Relaxed structures from a DFT study of these cases:
- triethylaluminium adsorbed on a full inhibitor layer of aniline (bound by aniline → C6H6N* + ½ H2; 2.6 per nm²) on bare Mo(110)
- the reaction [C6H5N]H* + AlEt3 → [C6H5N]AlEt2* + C2H6 (AlEt3 = triethylaluminium) at a full inhibitor layer of aniline (bound by aniline → C6H6N* + ½ H2; 2.6 per nm²) on bare Mo(110)
- the reaction AlEt3 → C6H14Al* + H* (by C-H scission; AlEt3 = triethylaluminium) at a full inhibitor layer of aniline (bound by aniline → C6H6N* + ½ H2; 2.6 per nm²) on bare Mo(110)
- the reaction AlEt3 → AlEt2* + Et* (AlEt3 = triethylaluminium) at a full inhibitor layer of aniline (bound by aniline → C6H6N* + ½ H2; 2.6 per nm²) on bare Mo(110)
- triethylaluminium adsorbed on a full inhibitor layer of aniline (bound by aniline → C6H6N* + ½ H2; 2.6 per nm²), less one molecule per cell, on bare Mo(110)
- the reaction AlEt3 → AlEt2* + Et* (AlEt3 = triethylaluminium) at a full inhibitor layer of aniline (bound by aniline → C6H6N* + ½ H2; 2.6 per nm²), less one molecule per cell, on bare Mo(110)

They can include metastable forms and reference structures, such as a clean host or a free molecule. Learned potentials proposed many of the starting structures, and made any amorphous part.

A slab (AlC24H33Mo88N3), relaxed in r2SCAN+rVV10 with the first 44 atoms held:
149
Lattice="12.9631 0 0 -6.1003 11.8623 0 0 0 25" pbc="T T F"
Mo 6.482 0 6
Mo 9.15 0.539 6
Mo 11.819 1.078 6
Mo 1.525 1.618 6
Mo 4.194 2.157 6
Mo 6.863 2.696 6
Mo 9.532 3.235 6
Mo -0.762 3.774 6
Mo 1.906 4.314 6
Mo 4.575 4.853 6
Mo 7.244 5.392 6
Mo -3.05 5.931 6
Mo -0.381 6.47 6
Mo 2.288 7.01 6
Mo 4.957 7.549 6
Mo 7.625 8.088 6
Mo -2.669 8.627 6
Mo 0 9.166 6
Mo 2.669 9.706 6
Mo 5.338 10.245 6
Mo -4.957 10.784 6
Mo -2.288 11.323 6
Mo 0 0 8.223
Mo 2.669 0.539 8.223
Mo 5.338 1.078 8.223
Mo 8.007 1.618 8.223
Mo 10.676 2.157 8.223
Mo 0.381 2.696 8.223
Mo 3.05 3.235 8.223
Mo 5.719 3.774 8.223
Mo 8.388 4.314 8.223
Mo -1.906 4.853 8.223
Mo 0.763 5.392 8.223
Mo 3.431 5.931 8.223
Mo 6.1 6.47 8.223
Mo 8.769 7.01 8.223
Mo -1.525 7.549 8.223
Mo 1.144 8.088 8.223
Mo 3.813 8.627 8.223
Mo 6.482 9.166 8.223
Mo -3.813 9.706 8.223
Mo -1.144 10.245 8.223
Mo 1.525 10.784 8.223
Mo 4.194 11.323 8.223
Mo 11.818 1.052 10.435
Mo 1.543 1.568 10.404
Mo 6.875 2.7 10.429
Mo 9.542 3.229 10.445
Mo -0.784 3.796 10.446
Mo 4.577 4.864 10.432
Mo 7.224 5.401 10.449
Mo 9.896 5.958 10.444
Mo 2.279 7.003 10.445
Mo 4.942 7.537 10.386
Mo -4.945 10.762 10.438
Mo 6.478 0.04 10.46
Mo 9.172 0.54 10.51
Mo 4.198 2.17 10.462
Mo 1.916 4.313 10.473
Mo -0.365 6.469 10.501
Mo 7.622 8.089 10.475
Mo -2.659 8.619 10.482
Mo -0.009 9.184 10.463
Mo 2.633 9.728 10.465
Mo 5.334 10.239 10.465
Mo -2.273 11.317 10.495
Mo 0.493 2.651 12.495
Mo 2.689 0.566 12.56
Mo 3.014 3.278 12.581
Mo 5.65 3.788 12.625
Mo 8.452 4.314 12.574
Mo -1.849 4.828 12.614
Mo 3.429 5.947 12.644
Mo 6.137 6.487 12.61
Mo 8.765 6.942 12.646
Mo -1.559 7.556 12.643
Mo 3.91 8.595 12.564
Mo 6.481 9.166 12.577
Mo -1.1 10.263 12.625
Mo 1.545 10.772 12.604
Mo 6.845 11.813 12.644
Mo 5.348 1.109 12.675
Mo 8.012 1.706 12.715
Mo 10.766 2.115 12.711
Mo 1.179 8.086 12.718
Mo -3.879 9.672 12.694
Mo 0.71 5.457 12.753
Mo 4.131 11.358 12.758
N 7.417 5.846 14.288
N -0.623 4.552 14.368
N 2.682 10.583 14.402
C -0.531 3.133 14.528
C 7.117 4.441 14.494
C 0.907 1.101 14.605
C 0.809 2.567 14.637
C 2.708 9.16 14.591
H -4.82 10.246 14.553
C 8.207 3.503 14.727
C 4.021 8.565 14.74
C 11.402 0.896 14.805
C 6.582 1.637 14.805
C 11.257 2.336 14.842
C 5.497 2.601 14.799
C 5.768 4.013 14.796
C 1.639 6.933 14.844
C 4.112 7.114 14.766
C 12.716 0.277 14.851
H 1.875 0.695 14.931
C 7.941 2.098 14.927
C 2.952 6.293 14.881
H -1.313 6.739 14.869
C 1.527 8.374 14.882
Al -2.317 9.115 14.929
H -0.26 10.772 15.004
H 9.124 3.924 15.123
H 5.06 6.715 15.117
H 6.368 0.666 15.233
H 4.543 2.287 15.211
H 1.575 3.145 15.155
H -0.865 5.04 15.231
H 7.678 6.317 15.156
H 4.796 9.159 15.215
H 2.432 11.108 15.24
H 10.607 0.317 15.272
H 5.073 4.697 15.258
H 0.836 6.38 15.318
H 7.146 8.257 15.336
H 0.654 8.845 15.311
C -4.208 9.71 15.32
H 10.469 2.78 15.436
H 3.031 5.343 15.398
H 6.725 11.234 15.433
H 8.637 1.515 15.52
H -1.762 11.512 15.496
H -2.892 6.702 15.578
C -1.95 7.265 15.604
C -1.151 10.61 15.637
H -3.919 10.543 15.976
C 7.804 8.763 16.053
H 8.327 7.987 16.623
H 7.155 9.29 16.762
C -1.3 7.127 16.99
H -0.306 7.573 17.023
C -0.698 10.538 17.104
H -1.192 6.08 17.303
H 0.02 9.734 17.277
H -0.222 11.47 17.433
H -1.896 7.627 17.758
H -1.544 10.357 17.774

A slab (AlC24H33Mo88N3), relaxed in r2SCAN+rVV10 with the first 44 atoms held:
149
Lattice="12.9631 0 0 -6.1003 11.8623 0 0 0 25" pbc="T T F"
Mo 6.482 0 6
Mo 9.15 0.539 6
Mo 11.819 1.078 6
Mo 1.525 1.618 6
Mo 4.194 2.157 6
Mo 6.863 2.696 6
Mo 9.532 3.235 6
Mo -0.762 3.774 6
Mo 1.906 4.314 6
Mo 4.575 4.853 6
Mo 7.244 5.392 6
Mo -3.05 5.931 6
Mo -0.381 6.47 6
Mo 2.288 7.01 6
Mo 4.957 7.549 6
Mo 7.625 8.088 6
Mo -2.669 8.627 6
Mo 0 9.166 6
Mo 2.669 9.706 6
Mo 5.338 10.245 6
Mo -4.957 10.784 6
Mo -2.288 11.323 6
Mo 0 0 8.223
Mo 2.669 0.539 8.223
Mo 5.338 1.078 8.223
Mo 8.007 1.618 8.223
Mo 10.676 2.157 8.223
Mo 0.381 2.696 8.223
Mo 3.05 3.235 8.223
Mo 5.719 3.774 8.223
Mo 8.388 4.314 8.223
Mo -1.906 4.853 8.223
Mo 0.763 5.392 8.223
Mo 3.431 5.931 8.223
Mo 6.1 6.47 8.223
Mo 8.769 7.01 8.223
Mo -1.525 7.549 8.223
Mo 1.144 8.088 8.223
Mo 3.813 8.627 8.223
Mo 6.482 9.166 8.223
Mo -3.813 9.706 8.223
Mo -1.144 10.245 8.223
Mo 1.525 10.784 8.223
Mo 4.194 11.323 8.223
Mo 11.816 1.057 10.437
Mo 1.542 1.571 10.401
Mo 6.873 2.701 10.426
Mo 9.541 3.231 10.445
Mo -0.785 3.795 10.444
Mo 4.577 4.864 10.432
Mo 7.225 5.399 10.448
Mo 9.886 5.952 10.434
Mo 2.282 7.002 10.443
Mo 4.946 7.535 10.383
Mo -4.949 10.768 10.438
Mo 6.464 0.026 10.479
Mo 9.169 0.542 10.508
Mo 4.197 2.167 10.462
Mo 1.921 4.311 10.474
Mo -0.356 6.463 10.477
Mo 7.624 8.091 10.473
Mo -2.649 8.628 10.481
Mo -0.005 9.181 10.456
Mo 2.632 9.727 10.466
Mo 5.335 10.242 10.465
Mo -2.278 11.315 10.508
Mo 0.489 2.658 12.504
Mo 3.916 8.594 12.546
Mo 2.678 0.574 12.564
Mo 3.016 3.275 12.579
Mo 5.653 3.787 12.623
Mo 8.445 4.321 12.582
Mo -1.845 4.849 12.623
Mo 3.437 5.942 12.65
Mo 6.144 6.486 12.606
Mo 8.788 6.947 12.644
Mo -1.545 7.543 12.571
Mo 6.478 9.169 12.576
Mo 1.55 10.76 12.608
Mo 6.839 11.831 12.64
Mo 5.348 1.111 12.673
Mo 8.015 1.703 12.707
Mo 10.761 2.128 12.713
Mo 0.709 5.459 12.75
Mo 1.179 8.072 12.723
Mo -3.878 9.665 12.69
Mo -1.117 10.255 12.746
Mo 4.129 11.364 12.756
N 7.437 5.831 14.275
N -0.64 4.598 14.38
N 2.708 10.562 14.397
C -0.549 3.175 14.541
C 7.131 4.433 14.5
H -4.81 10.264 14.522
C 0.886 1.138 14.592
C 0.79 2.605 14.643
C 2.76 9.139 14.585
C 8.22 3.504 14.739
C 4.08 8.56 14.723
H -0.407 10.906 14.684
C 12.703 0.304 14.844
C 11.389 0.925 14.807
C 6.603 1.629 14.786
C 11.245 2.366 14.848
C 5.514 2.592 14.788
C 5.781 4.005 14.791
C 1.722 6.894 14.839
C 4.188 7.109 14.754
H 1.856 0.731 14.907
C 7.961 2.097 14.919
C 3.04 6.273 14.883
C 1.595 8.331 14.874
Al -2.375 8.888 14.884
H 9.135 3.929 15.133
H 7.747 6.3 15.128
H 5.143 6.721 15.097
H 6.41 0.659 15.22
H 4.563 2.278 15.204
H 1.561 3.176 15.161
H -0.892 5.104 15.229
H 7.038 8.264 15.189
H 4.851 9.165 15.191
C -4.239 9.633 15.248
H 2.463 11.081 15.241
H 10.595 0.348 15.277
H 5.087 4.685 15.261
H 0.923 6.329 15.308
H 0.726 8.78 15.327
H 10.455 2.803 15.443
H 3.131 5.323 15.398
C -1.102 10.416 15.415
H 6.721 11.265 15.432
H 8.656 1.508 15.508
H 3.657 0.244 15.724
C 7.706 8.72 15.931
H -2.707 6.566 16.02
H -1.009 6.987 15.968
H -0.401 9.849 16.04
H -3.9 10.401 15.952
C -2.006 7.396 16.18
C -1.742 11.49 16.293
H 8.178 7.901 16.485
H 7.074 9.258 16.647
H 5.09 0.307 16.745
H -2.297 11.04 17.12
C -2.048 7.864 17.642
H -1.288 8.625 17.837
H -3.013 8.309 17.901
H -1.871 7.049 18.352

A slab (C18H18Mo88N3), relaxed in r2SCAN+rVV10 with the first 44 atoms held:
127
Lattice="12.9631 0 0 -6.1003 11.8623 0 0 0 22.5" pbc="T T F"
Mo 6.482 0 6
Mo 9.15 0.539 6
Mo 11.819 1.078 6
Mo 1.525 1.618 6
Mo 4.194 2.157 6
Mo 6.863 2.696 6
Mo 9.532 3.235 6
Mo -0.762 3.774 6
Mo 1.906 4.314 6
Mo 4.575 4.853 6
Mo 7.244 5.392 6
Mo -3.05 5.931 6
Mo -0.381 6.47 6
Mo 2.288 7.01 6
Mo 4.957 7.549 6
Mo 7.625 8.088 6
Mo -2.669 8.627 6
Mo 0 9.166 6
Mo 2.669 9.706 6
Mo 5.338 10.245 6
Mo -4.957 10.784 6
Mo -2.288 11.323 6
Mo 0 0 8.223
Mo 2.669 0.539 8.223
Mo 5.338 1.078 8.223
Mo 8.007 1.618 8.223
Mo 10.676 2.157 8.223
Mo 0.381 2.696 8.223
Mo 3.05 3.235 8.223
Mo 5.719 3.774 8.223
Mo 8.388 4.314 8.223
Mo -1.906 4.853 8.223
Mo 0.763 5.392 8.223
Mo 3.431 5.931 8.223
Mo 6.1 6.47 8.223
Mo 8.769 7.01 8.223
Mo -1.525 7.549 8.223
Mo 1.144 8.088 8.223
Mo 3.813 8.627 8.223
Mo 6.482 9.166 8.223
Mo -3.813 9.706 8.223
Mo -1.144 10.245 8.223
Mo 1.525 10.784 8.223
Mo 4.194 11.323 8.223
Mo 11.819 1.054 10.441
Mo 1.538 1.566 10.403
Mo 6.878 2.701 10.433
Mo 4.576 4.862 10.426
Mo 9.887 5.952 10.435
Mo 4.942 7.542 10.39
Mo -0.003 9.188 10.442
Mo -4.947 10.757 10.442
Mo 6.483 0.044 10.464
Mo 9.173 0.542 10.52
Mo 4.194 2.167 10.466
Mo 9.549 3.23 10.456
Mo -0.778 3.8 10.454
Mo 1.914 4.307 10.47
Mo 7.224 5.401 10.46
Mo -0.363 6.471 10.493
Mo 2.282 7.002 10.454
Mo 7.608 8.08 10.466
Mo -2.675 8.61 10.466
Mo 2.641 9.728 10.474
Mo 5.328 10.241 10.475
Mo -2.263 11.323 10.47
Mo 0.489 2.664 12.493
Mo 2.677 0.536 12.571
Mo 3.012 3.277 12.575
Mo 5.636 3.784 12.618
Mo 8.46 4.311 12.583
Mo -1.834 4.859 12.645
Mo 3.411 5.956 12.617
Mo 6.155 6.494 12.614
Mo -1.584 7.564 12.57
Mo 3.917 8.573 12.603
Mo 6.523 9.156 12.602
Mo -3.855 9.65 12.578
Mo -1.129 10.264 12.567
Mo 1.522 10.779 12.615
Mo 5.341 1.076 12.684
Mo 8.012 1.71 12.73
Mo 10.785 2.119 12.723
Mo 8.778 6.951 12.676
Mo 1.123 8.12 12.708
Mo 6.857 11.802 12.68
Mo 0.739 5.488 12.814
Mo 4.136 11.343 12.758
N 7.407 5.806 14.295
N -0.616 4.561 14.403
N 2.679 10.617 14.399
C -0.509 3.135 14.547
C 7.099 4.4 14.497
C 0.979 1.123 14.603
C 0.844 2.587 14.631
C 2.626 9.197 14.598
C 8.177 3.436 14.714
C 3.886 7.062 14.731
C 11.488 0.86 14.822
C 6.524 1.589 14.798
C 5.455 2.574 14.79
C 5.748 3.982 14.795
C 2.654 6.315 14.848
C 3.893 8.522 14.769
C 12.816 0.277 14.876
H 1.964 0.734 14.905
C 7.891 2.036 14.934
C 11.3 2.302 14.857
C 1.392 7.054 14.881
C 1.395 8.498 14.886
H 1.606 3.182 15.137
H 9.107 3.832 15.106
H 4.784 6.599 15.128
H 6.29 0.607 15.201
H 4.493 2.274 15.193
H 5.05 4.672 15.247
H 7.699 6.276 15.153
H 2.43 11.16 15.224
H 10.698 0.259 15.268
H -0.858 5.044 15.268
H 0.552 9.043 15.293
H 4.685 9.045 15.294
H 2.691 5.379 15.399
H 0.559 6.584 15.388
H 6.864 11.194 15.384
H 8.578 1.46 15.545
H 10.504 2.715 15.467

A slab (AlC24H33Mo88N3), relaxed in r2SCAN+rVV10 with the first 44 atoms held:
149
Lattice="12.9631 0 0 -6.1003 11.8623 0 0 0 25" pbc="T T F"
Mo 6.482 0 6
Mo 9.15 0.539 6
Mo 11.819 1.078 6
Mo 1.525 1.618 6
Mo 4.194 2.157 6
Mo 6.863 2.696 6
Mo 9.532 3.235 6
Mo -0.762 3.774 6
Mo 1.906 4.314 6
Mo 4.575 4.853 6
Mo 7.244 5.392 6
Mo -3.05 5.931 6
Mo -0.381 6.47 6
Mo 2.288 7.01 6
Mo 4.957 7.549 6
Mo 7.625 8.088 6
Mo -2.669 8.627 6
Mo 0 9.166 6
Mo 2.669 9.706 6
Mo 5.338 10.245 6
Mo -4.957 10.784 6
Mo -2.288 11.323 6
Mo 0 0 8.223
Mo 2.669 0.539 8.223
Mo 5.338 1.078 8.223
Mo 8.007 1.618 8.223
Mo 10.676 2.157 8.223
Mo 0.381 2.696 8.223
Mo 3.05 3.235 8.223
Mo 5.719 3.774 8.223
Mo 8.388 4.314 8.223
Mo -1.906 4.853 8.223
Mo 0.763 5.392 8.223
Mo 3.431 5.931 8.223
Mo 6.1 6.47 8.223
Mo 8.769 7.01 8.223
Mo -1.525 7.549 8.223
Mo 1.144 8.088 8.223
Mo 3.813 8.627 8.223
Mo 6.482 9.166 8.223
Mo -3.813 9.706 8.223
Mo -1.144 10.245 8.223
Mo 1.525 10.784 8.223
Mo 4.194 11.323 8.223
Mo 11.815 1.053 10.439
Mo 1.542 1.569 10.401
Mo 6.875 2.699 10.422
Mo 9.544 3.226 10.449
Mo -0.787 3.794 10.434
Mo 4.574 4.863 10.434
Mo 9.885 5.939 10.419
Mo 4.948 7.54 10.399
Mo -4.946 10.767 10.442
Mo 6.476 0.042 10.459
Mo 9.174 0.534 10.51
Mo 4.194 2.171 10.464
Mo 1.923 4.321 10.472
Mo 7.232 5.401 10.456
Mo -0.357 6.47 10.492
Mo 2.282 7.02 10.455
Mo 7.616 8.083 10.473
Mo -2.679 8.61 10.469
Mo -0.008 9.189 10.46
Mo 2.63 9.724 10.488
Mo 5.34 10.236 10.494
Mo -2.266 11.331 10.458
Mo 0.481 2.677 12.476
Mo 2.665 0.544 12.561
Mo 3.011 3.285 12.588
Mo 5.646 3.772 12.624
Mo 8.444 4.309 12.566
Mo -1.857 4.854 12.611
Mo 6.126 6.451 12.598
Mo -1.58 7.547 12.554
Mo 3.922 8.593 12.6
Mo 6.517 9.156 12.62
Mo -3.824 9.669 12.599
Mo -1.141 10.263 12.628
Mo 1.535 10.796 12.615
Mo 5.345 1.092 12.66
Mo 8.024 1.696 12.714
Mo 10.779 2.115 12.716
Mo 0.699 5.46 12.74
Mo 3.422 5.945 12.669
Mo 8.743 6.956 12.741
Mo 6.853 11.829 12.679
Mo 1.113 8.107 12.816
Mo 4.145 11.349 12.752
N 7.395 5.801 14.312
N -0.646 4.58 14.361
N 2.668 10.527 14.38
C -0.51 3.162 14.519
C 7.111 4.39 14.484
C -4.371 8.618 14.544
C 2.69 9.088 14.517
C 1.01 1.181 14.554
C 0.86 2.645 14.597
C 8.208 3.451 14.707
C 1.73 6.797 14.748
C 11.524 0.878 14.817
C 6.582 1.589 14.781
C 11.314 2.315 14.846
C 5.494 2.549 14.793
C 5.768 3.96 14.798
C 4.181 7.104 14.795
C 4.015 8.542 14.767
H -3.644 9.432 14.778
C -0.099 0.316 14.86
H 2.005 0.809 14.857
C 7.941 2.048 14.917
C 3.07 6.224 14.878
H -3.806 7.734 14.9
Al -0.721 8.688 14.885
H 6.571 9.431 14.894
C 1.514 8.266 14.95
H 1.61 3.245 15.118
H 9.128 3.867 15.103
H 5.146 6.739 15.135
H -1.243 11.329 15.109
H 6.381 0.606 15.177
H 4.543 2.229 15.208
H -0.855 5.082 15.222
H 0.965 6.186 15.217
H 7.626 6.238 15.205
H 2.52 11.038 15.249
H 10.75 0.267 15.28
H 5.079 4.645 15.268
H 4.712 9.169 15.308
H 3.17 5.285 15.415
C 7.337 8.809 15.39
H 6.942 11.286 15.439
H 8.634 1.466 15.514
H 10.515 2.723 15.454
H -2.012 6.556 15.639
H 6.851 7.873 15.661
C -1.091 10.464 15.769
H 1.129 8.555 15.944
C -1.399 7.283 16.187
H -2.087 10.296 16.202
H 7.555 9.337 16.326
H 0.908 10.971 16.527
H -0.543 6.716 16.579
C -0.108 10.802 16.897
H -3.111 8.341 17.046
C -2.217 7.805 17.376
H -0.396 11.7 17.455
H -0.035 9.984 17.62
H -2.554 6.994 18.031
H -1.646 8.5 17.994

A slab (AlC24H33Mo88N3), relaxed in r2SCAN+rVV10 with the first 44 atoms held:
149
Lattice="12.9631 0 0 -6.1003 11.8623 0 0 0 25" pbc="T T F"
Mo 6.482 0 6
Mo 9.15 0.539 6
Mo 11.819 1.078 6
Mo 1.525 1.618 6
Mo 4.194 2.157 6
Mo 6.863 2.696 6
Mo 9.532 3.235 6
Mo -0.762 3.774 6
Mo 1.906 4.314 6
Mo 4.575 4.853 6
Mo 7.244 5.392 6
Mo -3.05 5.931 6
Mo -0.381 6.47 6
Mo 2.288 7.01 6
Mo 4.957 7.549 6
Mo 7.625 8.088 6
Mo -2.669 8.627 6
Mo 0 9.166 6
Mo 2.669 9.706 6
Mo 5.338 10.245 6
Mo -4.957 10.784 6
Mo -2.288 11.323 6
Mo 0 0 8.223
Mo 2.669 0.539 8.223
Mo 5.338 1.078 8.223
Mo 8.007 1.618 8.223
Mo 10.676 2.157 8.223
Mo 0.381 2.696 8.223
Mo 3.05 3.235 8.223
Mo 5.719 3.774 8.223
Mo 8.388 4.314 8.223
Mo -1.906 4.853 8.223
Mo 0.763 5.392 8.223
Mo 3.431 5.931 8.223
Mo 6.1 6.47 8.223
Mo 8.769 7.01 8.223
Mo -1.525 7.549 8.223
Mo 1.144 8.088 8.223
Mo 3.813 8.627 8.223
Mo 6.482 9.166 8.223
Mo -3.813 9.706 8.223
Mo -1.144 10.245 8.223
Mo 1.525 10.784 8.223
Mo 4.194 11.323 8.223
Mo 11.815 1.055 10.438
Mo 1.545 1.568 10.402
Mo 6.876 2.702 10.426
Mo -0.787 3.793 10.436
Mo 4.575 4.865 10.437
Mo 9.885 5.934 10.417
Mo 4.949 7.535 10.393
Mo -4.946 10.774 10.434
Mo 6.474 0.039 10.464
Mo 9.172 0.536 10.511
Mo 4.195 2.171 10.464
Mo 9.544 3.227 10.45
Mo 1.921 4.32 10.473
Mo 7.236 5.4 10.456
Mo -0.357 6.47 10.487
Mo 2.282 7.019 10.451
Mo 7.622 8.086 10.468
Mo -2.678 8.616 10.468
Mo -0.008 9.187 10.461
Mo 2.632 9.726 10.483
Mo 5.341 10.239 10.484
Mo -2.269 11.326 10.469
Mo 0.479 2.672 12.476
Mo -1.561 7.54 12.548
Mo 2.665 0.538 12.563
Mo 3.012 3.28 12.587
Mo 5.643 3.78 12.624
Mo 8.44 4.329 12.584
Mo -1.852 4.855 12.615
Mo 6.138 6.467 12.599
Mo 3.921 8.595 12.583
Mo 6.502 9.17 12.59
Mo -3.82 9.64 12.61
Mo 1.537 10.785 12.615
Mo 5.348 1.094 12.658
Mo 8.024 1.702 12.715
Mo 10.776 2.114 12.717
Mo 0.711 5.447 12.732
Mo 3.42 5.944 12.678
Mo 8.752 6.996 12.737
Mo -1.124 10.263 12.659
Mo 4.143 11.353 12.75
Mo 6.854 11.825 12.673
Mo 1.126 8.104 12.807
N 7.436 5.771 14.299
N -0.629 4.573 14.362
N 2.695 10.527 14.374
C -0.499 3.154 14.524
C 7.126 4.37 14.488
C 2.734 9.09 14.517
C 1.008 1.161 14.562
C 0.866 2.626 14.6
C -4.218 8.529 14.614
C 8.212 3.422 14.715
C 1.79 6.791 14.742
H -3.576 9.438 14.739
C 11.522 0.874 14.822
C 6.562 1.584 14.771
C 11.32 2.312 14.847
C 5.485 2.556 14.79
C 5.774 3.963 14.796
C 4.237 7.112 14.772
C 4.065 8.551 14.751
C -0.107 0.305 14.863
H 2.001 0.783 14.864
C 7.928 2.023 14.918
C 3.13 6.227 14.879
C 1.562 8.258 14.942
Al -0.677 8.632 14.884
H 6.734 9.357 14.916
H -1.269 11.296 15.026
H 1.625 3.225 15.109
H 9.134 3.828 15.116
H 5.208 6.754 15.104
H -3.576 7.769 15.079
H 6.347 0.602 15.159
H 4.531 2.247 15.205
H -0.822 5.078 15.225
H 1.026 6.171 15.204
H 7.776 6.189 15.166
H 2.551 11.039 15.244
H 10.744 0.268 15.284
H 5.1 4.657 15.273
H 4.778 9.182 15.268
H 3.234 5.294 15.423
C 7.479 8.734 15.439
H 6.925 11.259 15.422
H 8.61 1.43 15.516
H 10.524 2.722 15.458
H -1.932 6.538 15.748
H 6.976 7.804 15.702
C -1.096 10.434 15.69
H 1.178 8.54 15.939
H -2.084 10.255 16.134
C -1.291 7.268 16.26
H 7.683 9.263 16.379
H 0.901 10.976 16.427
H -0.422 6.697 16.615
C -0.109 10.802 16.807
H -2.948 8.352 17.195
H -0.406 11.704 17.354
C -2.051 7.797 17.483
H -0.023 9.995 17.541
H -2.375 6.989 18.147
H -1.442 8.476 18.083
